Relaxed structures from a DFT study of PF3 adsorbed on Al/Ni-terminated NiAl(110) precovered with 4.9 Al(CH3) per nm²

They can include metastable forms and reference structures, such as a clean host or a free molecule. Learned potentials proposed many of the starting structures, and made any amorphous part.

A slab (Al64C8H24Ni56), relaxed in rev-vdW-DF2 with the first 56 atoms held:
152
Lattice="14.112 0 0 -4.704 11.6418 0 0 0 25" pbc="T T F"
Ni 0 0 6
Ni 7.056 0 6
Al 4.704 0.832 6
Al 11.76 0.832 6
Ni 2.352 1.663 6
Ni 9.408 1.663 6
Al 0 2.495 6
Al 7.056 2.495 6
Ni 4.704 3.326 6
Ni 11.76 3.326 6
Al 2.352 4.158 6
Al 9.408 4.158 6
Ni 0 4.989 6
Ni 7.056 4.989 6
Al -2.352 5.821 6
Al 4.704 5.821 6
Ni 2.352 6.652 6
Ni 9.408 6.652 6
Al 0 7.484 6
Al 7.056 7.484 6
Ni -2.352 8.316 6
Ni 4.704 8.316 6
Al 2.352 9.147 6
Al 9.408 9.147 6
Ni 0 9.979 6
Ni 7.056 9.979 6
Al -2.352 10.81 6
Al 4.704 10.81 6
Ni 3.528 0 8.037
Ni 10.584 0 8.037
Al 1.176 0.832 8.037
Al 8.232 0.832 8.037
Ni 5.88 1.663 8.037
Ni 12.936 1.663 8.037
Al 3.528 2.495 8.037
Al 10.584 2.495 8.037
Ni 1.176 3.326 8.037
Ni 8.232 3.326 8.037
Al -1.176 4.158 8.037
Al 5.88 4.158 8.037
Ni 3.528 4.989 8.037
Ni 10.584 4.989 8.037
Al 1.176 5.821 8.037
Al 8.232 5.821 8.037
Ni -1.176 6.652 8.037
Ni 5.88 6.652 8.037
Al 3.528 7.484 8.037
Al 10.584 7.484 8.037
Ni 1.176 8.316 8.037
Ni 8.232 8.316 8.037
Al -1.176 9.147 8.037
Al 5.88 9.147 8.037
Ni -3.528 9.979 8.037
Ni 3.528 9.979 8.037
Al 1.176 10.81 8.037
Al 8.232 10.81 8.037
Al 7.067 2.506 10.043
Al 9.404 4.154 10.048
Al 4.71 5.825 10.046
Al 7.044 7.472 10.042
Ni 7.064 0.004 10.068
Al 4.695 0.817 10.067
Al 11.747 0.825 10.053
Ni 2.347 1.655 10.099
Ni 9.413 1.657 10.076
Al 0.012 2.501 10.069
Ni 4.708 3.324 10.06
Ni 11.756 3.317 10.069
Al 2.345 4.152 10.07
Ni -0.001 4.988 10.102
Ni 7.057 4.989 10.065
Al -2.347 5.825 10.07
Ni 2.357 6.661 10.066
Ni 9.404 6.655 10.062
Al -0.01 7.477 10.067
Ni -2.347 8.319 10.096
Ni 4.699 8.323 10.076
Al 2.365 9.154 10.052
Al 9.417 9.162 10.066
Ni -0.002 9.983 10.089
Ni 7.047 9.975 10.066
Al -2.352 10.809 10.112
Al 4.704 10.811 10.066
Ni -4.699 11.638 10.09
Ni 5.912 1.678 11.998
Ni 12.897 1.674 12.014
Ni 8.228 3.361 12
Ni 3.58 5.01 12.028
Ni 10.535 4.97 12.035
Ni 5.884 6.618 11.999
Ni 1.218 8.306 12.013
Ni 8.199 8.298 11.995
Ni 10.528 0.013 12.085
Al 1.185 0.812 12.125
Al 3.545 2.506 12.101
Al -1.194 4.155 12.11
Al 1.195 5.823 12.104
Al 10.564 7.478 12.104
Al -1.179 9.158 12.114
Ni 3.581 9.965 12.082
Al 8.156 10.872 12.15
Ni 3.632 0.014 12.242
Al 8.192 0.894 12.16
Al 10.576 2.51 12.222
Ni 1.184 3.319 12.217
Al 5.877 4.14 12.219
Al 8.235 5.838 12.22
Ni -1.185 6.656 12.207
Al 3.537 7.468 12.22
Al 5.92 9.085 12.16
Ni -3.636 9.964 12.245
Al 1.25 10.751 12.158
Al 4.915 1.003 13.998
Al -0.13 2.396 13.989
Al 2.497 4.267 13.99
Al 11.617 5.727 13.991
Al 0.132 7.572 13.984
Al 9.169 8.998 13.997
Al 4.702 10.808 13.99
Al -2.334 10.78 14.062
C 5.301 1.177 15.919
C -0.345 2.136 15.929
C 2.68 4.426 15.944
C 0.355 7.768 15.93
C 8.729 8.885 15.911
C 11.457 5.632 15.951
H 7.728 8.44 16.023
C -2.287 10.722 16.039
C 4.687 10.809 15.952
H 13.291 1.161 16.121
H 6.018 1.998 16.076
H 1.18 8.466 16.145
H 10.626 4.972 16.242
H 3.298 5.302 16.196
H 5.757 0.25 16.304
H 4.351 9.837 16.345
H 4.005 11.585 16.334
H -0.993 2.913 16.365
H 3.172 3.536 16.37
H 1.704 4.538 16.44
H -1.732 5.248 16.412
H 11.268 6.628 16.381
H 0.596 6.805 16.406
H -0.557 8.159 16.407
H -2.808 9.838 16.434
H 8.718 9.882 16.38
H -1.253 10.701 16.413
H 5.691 11.013 16.355
H 4.402 1.381 16.52
H 0.617 2.16 16.464
H 9.439 8.258 16.471
H -2.779 11.612 16.465

A slab (Al64C8H24Ni56), relaxed in rev-vdW-DF2 with the first 56 atoms held:
152
Lattice="14.112 0 0 -4.704 11.6418 0 0 0 25" pbc="T T F"
Ni 0 0 6
Ni 7.056 0 6
Al 4.704 0.832 6
Al 11.76 0.832 6
Ni 2.352 1.663 6
Ni 9.408 1.663 6
Al 0 2.495 6
Al 7.056 2.495 6
Ni 4.704 3.326 6
Ni 11.76 3.326 6
Al 2.352 4.158 6
Al 9.408 4.158 6
Ni 0 4.989 6
Ni 7.056 4.989 6
Al -2.352 5.821 6
Al 4.704 5.821 6
Ni 2.352 6.652 6
Ni 9.408 6.652 6
Al 0 7.484 6
Al 7.056 7.484 6
Ni -2.352 8.316 6
Ni 4.704 8.316 6
Al 2.352 9.147 6
Al 9.408 9.147 6
Ni 0 9.979 6
Ni 7.056 9.979 6
Al -2.352 10.81 6
Al 4.704 10.81 6
Ni 3.528 0 8.037
Ni 10.584 0 8.037
Al 1.176 0.832 8.037
Al 8.232 0.832 8.037
Ni 5.88 1.663 8.037
Ni 12.936 1.663 8.037
Al 3.528 2.495 8.037
Al 10.584 2.495 8.037
Ni 1.176 3.326 8.037
Ni 8.232 3.326 8.037
Al -1.176 4.158 8.037
Al 5.88 4.158 8.037
Ni 3.528 4.989 8.037
Ni 10.584 4.989 8.037
Al 1.176 5.821 8.037
Al 8.232 5.821 8.037
Ni -1.176 6.652 8.037
Ni 5.88 6.652 8.037
Al 3.528 7.484 8.037
Al 10.584 7.484 8.037
Ni 1.176 8.316 8.037
Ni 8.232 8.316 8.037
Al -1.176 9.147 8.037
Al 5.88 9.147 8.037
Ni -3.528 9.979 8.037
Ni 3.528 9.979 8.037
Al 1.176 10.81 8.037
Al 8.232 10.81 8.037
Al 11.741 0.818 10.031
Al 7.071 2.506 10.044
Al 9.402 4.161 10.05
Al 7.054 7.479 10.04
Al 2.368 9.159 10.039
Ni 7.056 0.015 10.054
Al 4.693 0.821 10.068
Ni 2.355 1.671 10.107
Ni 9.407 1.67 10.064
Al 0.011 2.499 10.056
Ni 4.702 3.33 10.08
Ni 11.755 3.324 10.056
Al 2.358 4.162 10.108
Ni 0.01 4.985 10.101
Ni 7.05 5.003 10.067
Al -2.345 5.826 10.073
Al 4.691 5.81 10.091
Ni 2.354 6.654 10.074
Ni 9.403 6.655 10.069
Al -0.018 7.473 10.059
Ni -2.358 8.318 10.098
Ni 4.716 8.301 10.064
Al 9.414 9.158 10.075
Ni -0.008 9.98 10.081
Ni 7.052 9.961 10.053
Al -2.35 10.813 10.108
Al 4.706 10.811 10.052
Ni -4.694 11.633 10.079
Ni 10.548 0.014 11.999
Ni 5.942 1.639 12.001
Ni 12.875 1.653 11.972
Ni 8.263 3.32 12.001
Ni 10.536 4.977 12.042
Ni 5.91 6.673 12.044
Ni 1.194 8.318 11.989
Ni 8.171 8.318 12.018
Ni 3.574 10.002 11.989
Al 1.181 0.802 12.119
Al 3.535 2.522 12.118
Al -1.204 4.153 12.101
Al 1.199 5.81 12.11
Al 10.555 7.481 12.114
Al -1.185 9.167 12.107
Al 1.238 10.748 12.149
Al 8.162 10.871 12.141
Ni 3.631 0.039 12.242
Al 8.237 0.83 12.218
Al 10.593 2.506 12.215
Ni 1.112 3.271 12.211
Al 5.944 4.09 12.151
Al 8.231 5.827 12.225
Ni -1.175 6.662 12.211
Al 3.505 7.544 12.154
Al 5.872 9.163 12.226
Ni -3.628 9.964 12.243
Ni 3.625 5.03 12.277
Al 4.914 1.014 14.001
Al -0.229 2.327 13.973
Al 11.631 5.729 13.994
Al 4.931 5.934 14.031
Al 0.149 7.599 13.977
Al 9.186 9.027 14.005
Al 2.309 4.17 14.062
Al -2.319 10.778 14.059
C 5.236 1.288 15.921
C -0.546 1.995 15.887
C 0.387 7.777 15.923
C 8.756 8.925 15.921
H 12.904 1.121 15.991
C 2.21 4.218 16.038
C 11.494 5.614 15.955
C 5.291 6.101 15.955
H 7.715 8.584 16.038
C -2.248 10.687 16.036
H 5.906 2.152 16.058
H 6.304 6.504 16.107
H 1.172 8.519 16.14
H 10.71 4.898 16.248
H 5.732 0.408 16.361
H 0.383 1.797 16.442
H -1.047 2.851 16.366
H 1.166 4.233 16.384
H -1.667 5.288 16.406
H 11.242 6.592 16.394
H 0.689 6.821 16.378
H 4.578 6.787 16.441
H -0.54 8.105 16.417
H -2.709 9.763 16.414
H 8.85 9.909 16.407
H -1.211 10.723 16.401
H 4.311 1.47 16.487
H 2.688 3.325 16.474
H 2.719 5.101 16.451
H 5.228 5.129 16.468
H 9.405 8.219 16.461
H -2.792 11.534 16.486

A slab (Al64C8H24Ni56), relaxed in rev-vdW-DF2 with the first 56 atoms held:
152
Lattice="14.112 0 0 -4.704 11.6418 0 0 0 25" pbc="T T F"
Ni 0 0 6
Ni 7.056 0 6
Al 4.704 0.832 6
Al 11.76 0.832 6
Ni 2.352 1.663 6
Ni 9.408 1.663 6
Al 0 2.495 6
Al 7.056 2.495 6
Ni 4.704 3.326 6
Ni 11.76 3.326 6
Al 2.352 4.158 6
Al 9.408 4.158 6
Ni 0 4.989 6
Ni 7.056 4.989 6
Al -2.352 5.821 6
Al 4.704 5.821 6
Ni 2.352 6.652 6
Ni 9.408 6.652 6
Al 0 7.484 6
Al 7.056 7.484 6
Ni -2.352 8.316 6
Ni 4.704 8.316 6
Al 2.352 9.147 6
Al 9.408 9.147 6
Ni 0 9.979 6
Ni 7.056 9.979 6
Al -2.352 10.81 6
Al 4.704 10.81 6
Ni 3.528 0 8.037
Ni 10.584 0 8.037
Al 1.176 0.832 8.037
Al 8.232 0.832 8.037
Ni 5.88 1.663 8.037
Ni 12.936 1.663 8.037
Al 3.528 2.495 8.037
Al 10.584 2.495 8.037
Ni 1.176 3.326 8.037
Ni 8.232 3.326 8.037
Al -1.176 4.158 8.037
Al 5.88 4.158 8.037
Ni 3.528 4.989 8.037
Ni 10.584 4.989 8.037
Al 1.176 5.821 8.037
Al 8.232 5.821 8.037
Ni -1.176 6.652 8.037
Ni 5.88 6.652 8.037
Al 3.528 7.484 8.037
Al 10.584 7.484 8.037
Ni 1.176 8.316 8.037
Ni 8.232 8.316 8.037
Al -1.176 9.147 8.037
Al 5.88 9.147 8.037
Ni -3.528 9.979 8.037
Ni 3.528 9.979 8.037
Al 1.176 10.81 8.037
Al 8.232 10.81 8.037
Al 11.741 0.817 10.031
Al 7.072 2.507 10.043
Al 9.401 4.16 10.049
Al 7.054 7.479 10.042
Al 2.366 9.157 10.04
Ni 7.057 0.014 10.052
Al 4.694 0.82 10.066
Ni 2.354 1.673 10.099
Ni 9.407 1.67 10.063
Al 0.01 2.5 10.054
Ni 4.706 3.331 10.08
Ni 11.754 3.323 10.053
Al 2.36 4.161 10.108
Ni 0.014 4.987 10.104
Ni 7.047 5.003 10.069
Al -2.343 5.827 10.072
Al 4.69 5.81 10.092
Ni 2.35 6.651 10.077
Ni 9.403 6.654 10.065
Al -0.018 7.473 10.061
Ni -2.355 8.321 10.1
Ni 4.717 8.301 10.062
Al 9.415 9.158 10.076
Ni -0.012 9.979 10.085
Ni 7.055 9.961 10.057
Al -2.351 10.814 10.109
Al 4.708 10.81 10.052
Ni -4.698 11.631 10.079
Ni 10.551 0.013 11.999
Ni 5.946 1.642 11.996
Ni 12.872 1.649 11.969
Ni 8.26 3.32 12
Ni 10.534 4.974 12.037
Ni 5.91 6.669 12.046
Ni 1.187 8.313 11.992
Ni 8.172 8.321 12.021
Ni 3.577 10.003 11.988
Al 1.173 0.813 12.107
Al 3.543 2.511 12.109
Al -1.206 4.155 12.093
Al 1.204 5.804 12.127
Al 3.502 7.547 12.144
Al 10.561 7.473 12.102
Al -1.192 9.175 12.124
Al 1.242 10.746 12.141
Ni 3.636 0.034 12.241
Al 8.239 0.829 12.217
Al 10.592 2.505 12.213
Ni 1.113 3.276 12.207
Al 5.942 4.094 12.164
Al 8.232 5.828 12.223
Ni -1.168 6.664 12.217
Al 5.872 9.161 12.226
Ni -3.624 9.965 12.245
Al 8.166 10.866 12.158
Ni 3.621 5.028 12.281
Al 4.939 0.992 13.997
Al -0.244 2.347 13.969
Al 11.629 5.721 13.992
Al 4.901 5.971 14.033
Al 0.147 7.604 13.984
Al 9.226 8.98 14.007
Al 2.348 4.107 14.063
Al -2.361 10.851 14.061
C 5.323 1.207 15.913
C -0.615 2.084 15.883
C 11.475 5.566 15.949
C 0.38 7.813 15.928
C 8.892 8.738 15.93
H 12.528 1.574 15.99
H 6.316 1.667 16.029
C 2.32 3.979 16.039
C 5.187 6.243 15.957
C -2.395 10.954 16.037
H 5.955 7.016 16.11
H 8.273 7.84 16.085
H 0.958 8.727 16.141
H 10.811 4.729 16.214
H 8.342 9.601 16.338
H 5.328 0.239 16.437
H 2.701 0.277 16.393
H 0.154 1.463 16.367
H 4.586 1.856 16.413
H 2.177 2.934 16.356
H -0.668 3.038 16.43
H 5.531 5.319 16.449
H -1.657 5.391 16.42
H 11.052 6.484 16.387
H 0.935 6.962 16.355
H -3.413 10.835 16.434
H 3.246 4.351 16.498
H 1.48 4.559 16.456
H 4.266 6.574 16.462
H -0.583 7.881 16.456
H 9.817 8.622 16.512
H -1.767 10.163 16.479

A slab (Al64C8H24Ni56), relaxed in rev-vdW-DF2 with the first 56 atoms held:
152
Lattice="14.112 0 0 -4.704 11.6418 0 0 0 25" pbc="T T F"
Ni 0 0 6
Ni 7.056 0 6
Al 4.704 0.832 6
Al 11.76 0.832 6
Ni 2.352 1.663 6
Ni 9.408 1.663 6
Al 0 2.495 6
Al 7.056 2.495 6
Ni 4.704 3.326 6
Ni 11.76 3.326 6
Al 2.352 4.158 6
Al 9.408 4.158 6
Ni 0 4.989 6
Ni 7.056 4.989 6
Al -2.352 5.821 6
Al 4.704 5.821 6
Ni 2.352 6.652 6
Ni 9.408 6.652 6
Al 0 7.484 6
Al 7.056 7.484 6
Ni -2.352 8.316 6
Ni 4.704 8.316 6
Al 2.352 9.147 6
Al 9.408 9.147 6
Ni 0 9.979 6
Ni 7.056 9.979 6
Al -2.352 10.81 6
Al 4.704 10.81 6
Ni 3.528 0 8.037
Ni 10.584 0 8.037
Al 1.176 0.832 8.037
Al 8.232 0.832 8.037
Ni 5.88 1.663 8.037
Ni 12.936 1.663 8.037
Al 3.528 2.495 8.037
Al 10.584 2.495 8.037
Ni 1.176 3.326 8.037
Ni 8.232 3.326 8.037
Al -1.176 4.158 8.037
Al 5.88 4.158 8.037
Ni 3.528 4.989 8.037
Ni 10.584 4.989 8.037
Al 1.176 5.821 8.037
Al 8.232 5.821 8.037
Ni -1.176 6.652 8.037
Ni 5.88 6.652 8.037
Al 3.528 7.484 8.037
Al 10.584 7.484 8.037
Ni 1.176 8.316 8.037
Ni 8.232 8.316 8.037
Al -1.176 9.147 8.037
Al 5.88 9.147 8.037
Ni -3.528 9.979 8.037
Ni 3.528 9.979 8.037
Al 1.176 10.81 8.037
Al 8.232 10.81 8.037
Al -0.005 2.488 10.042
Al 7.051 2.488 10.042
Al 2.358 4.164 10.042
Al 9.413 4.164 10.042
Al 2.352 9.147 10.039
Al 9.408 9.147 10.038
Al 4.685 0.815 10.084
Al 11.741 0.815 10.084
Ni 2.359 1.663 10.08
Ni 9.415 1.663 10.08
Ni 4.704 3.326 10.072
Ni 11.76 3.326 10.071
Ni -0.007 4.989 10.08
Ni 7.049 4.989 10.08
Al -2.333 5.838 10.084
Al 4.723 5.838 10.084
Ni 2.358 6.659 10.069
Ni 9.414 6.659 10.069
Al -0.019 7.458 10.076
Al 7.037 7.458 10.076
Ni -2.352 8.335 10.073
Ni 4.704 8.335 10.073
Ni 0 9.96 10.073
Ni 7.056 9.96 10.073
Al -2.333 10.836 10.076
Al 4.723 10.836 10.076
Ni 2.346 11.636 10.069
Ni 9.402 11.636 10.069
Ni 5.862 1.644 12.039
Ni 12.918 1.644 12.038
Ni 1.176 3.326 11.955
Ni 8.232 3.326 11.955
Ni 3.546 5.008 12.039
Ni 10.602 5.008 12.039
Ni 1.17 8.287 12.014
Ni 8.226 8.287 12.014
Ni -3.522 10.008 12.014
Ni 3.534 10.008 12.015
Al -1.176 9.147 12.1
Al 5.88 9.147 12.1
Al 1.125 0.882 12.163
Al 8.181 0.882 12.163
Al 3.496 2.568 12.162
Al 10.552 2.568 12.161
Al -1.144 4.085 12.161
Al 5.912 4.085 12.161
Al 1.227 5.77 12.163
Al 8.283 5.77 12.162
Al 3.5 7.544 12.153
Al 10.556 7.543 12.153
Al 1.204 10.751 12.152
Al 8.26 10.751 12.153
Ni 3.521 0.049 12.289
Ni 10.578 0.049 12.289
Ni -1.169 6.604 12.289
Ni 5.887 6.603 12.289
Al 4.857 0.945 14.032
Al 11.912 0.947 14.031
Al 4.551 5.707 14.031
Al 11.608 5.705 14.031
Al 0.117 7.611 14.013
Al 7.174 7.61 14.013
Al -2.47 10.683 14.013
Al 4.588 10.683 14.013
C 5.113 1.052 15.978
C 12.165 1.065 15.978
C 4.298 5.596 15.978
C 11.356 5.589 15.978
C 0.392 7.805 15.952
C 7.457 7.802 15.951
C -2.752 10.489 15.951
C 4.317 10.488 15.952
H 5.884 1.798 16.228
H 12.938 1.81 16.224
H 10.578 4.85 16.225
H 3.507 4.872 16.226
H 1.034 8.675 16.163
H 8.077 8.688 16.162
H -3.378 9.606 16.16
H 3.668 9.623 16.164
H 5.44 0.079 16.38
H 12.487 0.094 16.388
H 4.002 6.575 16.389
H 11.042 6.562 16.389
H 0.891 6.911 16.361
H 7.983 6.92 16.351
H -3.273 11.373 16.354
H 3.829 11.385 16.366
H 4.183 1.332 16.497
H 11.234 1.352 16.491
H -1.827 5.294 16.49
H 5.222 5.284 16.49
H -0.557 7.937 16.494
H 6.509 7.906 16.501
H 5.267 10.345 16.49
H -1.805 10.377 16.5

A slab (Al64C8F3H24Ni56P), relaxed in rev-vdW-DF2 with the first 56 atoms held:
156
Lattice="14.112 0 0 -4.704 11.6418 0 0 0 22.5" pbc="T T F"
Ni 0 0 6
Ni 7.056 0 6
Al 4.704 0.832 6
Al 11.76 0.832 6
Ni 2.352 1.663 6
Ni 9.408 1.663 6
Al 0 2.495 6
Al 7.056 2.495 6
Ni 4.704 3.326 6
Ni 11.76 3.326 6
Al 2.352 4.158 6
Al 9.408 4.158 6
Ni 0 4.989 6
Ni 7.056 4.989 6
Al -2.352 5.821 6
Al 4.704 5.821 6
Ni 2.352 6.652 6
Ni 9.408 6.652 6
Al 0 7.484 6
Al 7.056 7.484 6
Ni -2.352 8.316 6
Ni 4.704 8.316 6
Al 2.352 9.147 6
Al 9.408 9.147 6
Ni 0 9.979 6
Ni 7.056 9.979 6
Al -2.352 10.81 6
Al 4.704 10.81 6
Ni 3.528 0 8.037
Ni 10.584 0 8.037
Al 1.176 0.832 8.037
Al 8.232 0.832 8.037
Ni 5.88 1.663 8.037
Ni 12.936 1.663 8.037
Al 3.528 2.495 8.037
Al 10.584 2.495 8.037
Ni 1.176 3.326 8.037
Ni 8.232 3.326 8.037
Al -1.176 4.158 8.037
Al 5.88 4.158 8.037
Ni 3.528 4.989 8.037
Ni 10.584 4.989 8.037
Al 1.176 5.821 8.037
Al 8.232 5.821 8.037
Ni -1.176 6.652 8.037
Ni 5.88 6.652 8.037
Al 3.528 7.484 8.037
Al 10.584 7.484 8.037
Ni 1.176 8.316 8.037
Ni 8.232 8.316 8.037
Al -1.176 9.147 8.037
Al 5.88 9.147 8.037
Ni -3.528 9.979 8.037
Ni 3.528 9.979 8.037
Al 1.176 10.81 8.037
Al 8.232 10.81 8.037
Al 11.767 0.847 10.041
Al 9.406 4.146 10.031
Al 4.702 5.824 10.033
Al -2.357 10.794 10.041
Ni 0.001 0.001 10.068
Al 4.722 0.847 10.063
Ni 2.35 1.64 10.068
Ni 9.403 1.658 10.071
Al 0.02 2.507 10.09
Al 7.036 2.493 10.075
Ni 4.696 3.333 10.083
Ni 11.773 3.319 10.059
Al 2.321 4.143 10.067
Ni -0.005 4.998 10.106
Ni 7.054 4.998 10.066
Al -2.338 5.832 10.084
Ni 9.402 6.646 10.065
Ni 2.347 6.654 10.058
Al -0.021 7.482 10.088
Al 7.084 7.501 10.073
Ni -2.351 8.31 10.112
Ni 4.711 8.314 10.087
Al 2.371 9.15 10.075
Al 9.391 9.136 10.086
Ni 0.012 9.983 10.062
Ni 7.058 9.998 10.068
Al 4.689 10.8 10.064
Ni 2.352 11.64 10.086
Ni 3.524 0.006 12.005
Ni 10.59 0.026 12.001
Ni 8.241 3.33 12.034
Ni 10.545 4.942 11.954
Ni 3.504 4.997 12.005
Ni 5.905 6.646 12.01
Ni 1.185 8.33 12.044
Al 8.236 0.83 12.108
Ni 12.933 1.675 12.06
Al 3.505 2.499 12.09
Al -1.231 4.182 12.124
Al 1.179 5.881 12.124
Al 10.571 7.438 12.115
Al 5.899 9.153 12.095
Ni -3.533 9.962 12.054
Al 1.173 10.822 12.11
Al 1.199 0.783 12.157
Ni 5.877 1.712 12.246
Al 10.574 2.486 12.22
Al 5.84 4.219 12.156
Al 8.249 5.759 12.164
Al 3.568 7.427 12.161
Al -1.163 9.208 12.169
Ni 3.547 9.947 12.236
Al 8.203 10.864 12.152
Ni 1.138 3.366 12.289
Ni -1.192 6.688 12.289
Ni 8.245 8.296 12.303
Al 4.558 0.752 13.994
Al -0.148 2.423 14.037
Al 7.224 2.584 14.012
Al 2.518 4.245 14.013
Al 6.873 7.391 14.019
Al 2.228 9.095 14.018
Al 9.537 9.249 14.039
Al 4.859 10.912 13.99
P -1.262 6.666 14.362
F 11.685 5.922 15.157
F -0.065 6.057 15.239
F -1.357 8.035 15.19
C 4.284 0.588 15.936
C 2.87 4.424 15.938
C 5.178 11.058 15.927
C -0.335 2.22 15.981
C 7.379 2.787 15.962
C 6.607 7.185 15.957
C 2.098 8.919 15.973
C 9.71 9.463 15.983
H 3.328 0.08 16.14
H 3.955 4.484 16.125
H 6.216 11.379 16.112
H 12.825 1.727 16.232
H 8.389 3.127 16.238
H 5.583 6.84 16.171
H -3.46 9.975 16.233
H 6.659 3.54 16.324
H 2.409 5.349 16.321
H 2.82 8.166 16.332
H 1.091 8.593 16.274
H 9.215 0.164 16.385
H 0.483 1.604 16.391
H 4.264 1.572 16.43
H 7.307 6.435 16.36
H 5.016 10.101 16.446
H 8.876 10.061 16.386
H 0.38 11.635 16.403
H 7.171 1.847 16.496
H -0.31 3.197 16.488
H 2.466 3.582 16.52
H 6.776 8.126 16.501
H 9.706 8.489 16.496
H 2.324 9.866 16.486

A slab (Al64C8F3H24Ni56P), relaxed in rev-vdW-DF2 with the first 56 atoms held:
156
Lattice="14.112 0 0 -4.704 11.6418 0 0 0 22.5" pbc="T T F"
Ni 0 0 6
Ni 7.056 0 6
Al 4.704 0.832 6
Al 11.76 0.832 6
Ni 2.352 1.663 6
Ni 9.408 1.663 6
Al 0 2.495 6
Al 7.056 2.495 6
Ni 4.704 3.326 6
Ni 11.76 3.326 6
Al 2.352 4.158 6
Al 9.408 4.158 6
Ni 0 4.989 6
Ni 7.056 4.989 6
Al -2.352 5.821 6
Al 4.704 5.821 6
Ni 2.352 6.652 6
Ni 9.408 6.652 6
Al 0 7.484 6
Al 7.056 7.484 6
Ni -2.352 8.316 6
Ni 4.704 8.316 6
Al 2.352 9.147 6
Al 9.408 9.147 6
Ni 0 9.979 6
Ni 7.056 9.979 6
Al -2.352 10.81 6
Al 4.704 10.81 6
Ni 3.528 0 8.037
Ni 10.584 0 8.037
Al 1.176 0.832 8.037
Al 8.232 0.832 8.037
Ni 5.88 1.663 8.037
Ni 12.936 1.663 8.037
Al 3.528 2.495 8.037
Al 10.584 2.495 8.037
Ni 1.176 3.326 8.037
Ni 8.232 3.326 8.037
Al -1.176 4.158 8.037
Al 5.88 4.158 8.037
Ni 3.528 4.989 8.037
Ni 10.584 4.989 8.037
Al 1.176 5.821 8.037
Al 8.232 5.821 8.037
Ni -1.176 6.652 8.037
Ni 5.88 6.652 8.037
Al 3.528 7.484 8.037
Al 10.584 7.484 8.037
Ni 1.176 8.316 8.037
Ni 8.232 8.316 8.037
Al -1.176 9.147 8.037
Al 5.88 9.147 8.037
Ni -3.528 9.979 8.037
Ni 3.528 9.979 8.037
Al 1.176 10.81 8.037
Al 8.232 10.81 8.037
Al 2.358 4.149 10.043
Al 9.4 4.153 10.031
Ni 7.058 4.999 10.046
Al -2.347 5.826 10.031
Al 4.697 5.814 10.032
Al 4.691 10.807 10.046
Al 11.776 0.848 10.066
Al 4.733 0.862 10.083
Ni 2.346 1.645 10.054
Ni 9.398 1.654 10.059
Al -0.016 2.486 10.072
Al 7.047 2.484 10.114
Ni 4.728 3.312 10.109
Ni 11.765 3.333 10.082
Ni 0.004 4.995 10.07
Ni 2.341 6.657 10.074
Ni 9.413 6.661 10.08
Al 0.021 7.501 10.076
Al 7.066 7.511 10.068
Ni -2.362 8.316 10.093
Ni 4.693 8.32 10.065
Al 2.33 9.137 10.09
Al 9.401 9.137 10.118
Ni -0.001 10.006 10.055
Ni 7.056 9.989 10.083
Al -2.373 10.793 10.063
Ni 2.355 11.634 10.083
Ni 9.403 11.627 10.093
Ni 3.532 0.017 11.991
Ni 10.57 0.015 12.008
Ni 1.167 3.331 12.031
Ni 3.549 4.961 11.975
Ni 10.57 4.993 11.993
Ni -1.161 6.64 12.018
Ni 5.849 6.676 11.992
Al 1.185 0.819 12.11
Al 10.579 2.497 12.089
Ni 8.261 3.357 12.054
Al 8.222 5.829 12.088
Al 3.563 7.432 12.145
Al -1.146 9.144 12.087
Ni 3.48 10.015 12.059
Al 8.219 10.813 12.118
Al 1.134 10.85 12.134
Al 8.253 0.846 12.185
Al 3.463 2.498 12.16
Al -1.21 4.215 12.163
Al 5.902 4.243 12.165
Al 1.215 5.753 12.164
Al 10.612 7.434 12.182
Al 5.808 9.21 12.165
Ni -3.504 9.942 12.24
Ni 12.945 1.701 12.25
Ni 5.872 1.762 12.337
Ni 1.213 8.268 12.302
Ni 8.155 8.297 12.273
Al 9.477 4.212 13.949
Al 11.607 0.771 13.998
Al 0.177 2.572 14.017
Al 6.845 7.287 14.007
Al -0.163 7.378 14.019
Al 2.502 9.221 14.043
Al -2.16 10.884 13.99
Al 9.344 9.195 14.099
P 5.813 1.842 14.412
F 4.452 2.14 15.199
F 6.696 2.881 15.245
F 6.223 0.565 15.291
C 11.326 0.616 15.94
C 9.654 4.275 15.903
C 6.445 7.035 15.915
C -1.779 10.964 15.92
C 0.385 2.729 15.966
H 5.758 6.182 16.029
C -0.436 7.158 15.954
C 2.787 9.273 15.985
H 10.312 0.238 16.146
C 9.282 9.249 16.075
H -0.711 11.172 16.083
H 1.418 3.015 16.218
H 10.698 4.483 16.188
H -1.456 6.796 16.16
H 3.615 9.954 16.237
H 9.019 5.064 16.336
H 5.947 7.928 16.329
H 2.354 0.129 16.405
H 11.436 1.589 16.442
H 9.353 3.319 16.359
H -0.289 3.506 16.365
H 0.273 6.417 16.357
H 3.038 8.27 16.366
H -2.029 10.019 16.424
H 7.343 11.561 16.395
H 0.15 1.787 16.484
H 7.341 6.839 16.522
H -0.287 8.099 16.505
H 9.91 8.447 16.498
H 8.259 9.103 16.451
H 1.888 9.623 16.514
H 9.659 10.204 16.466
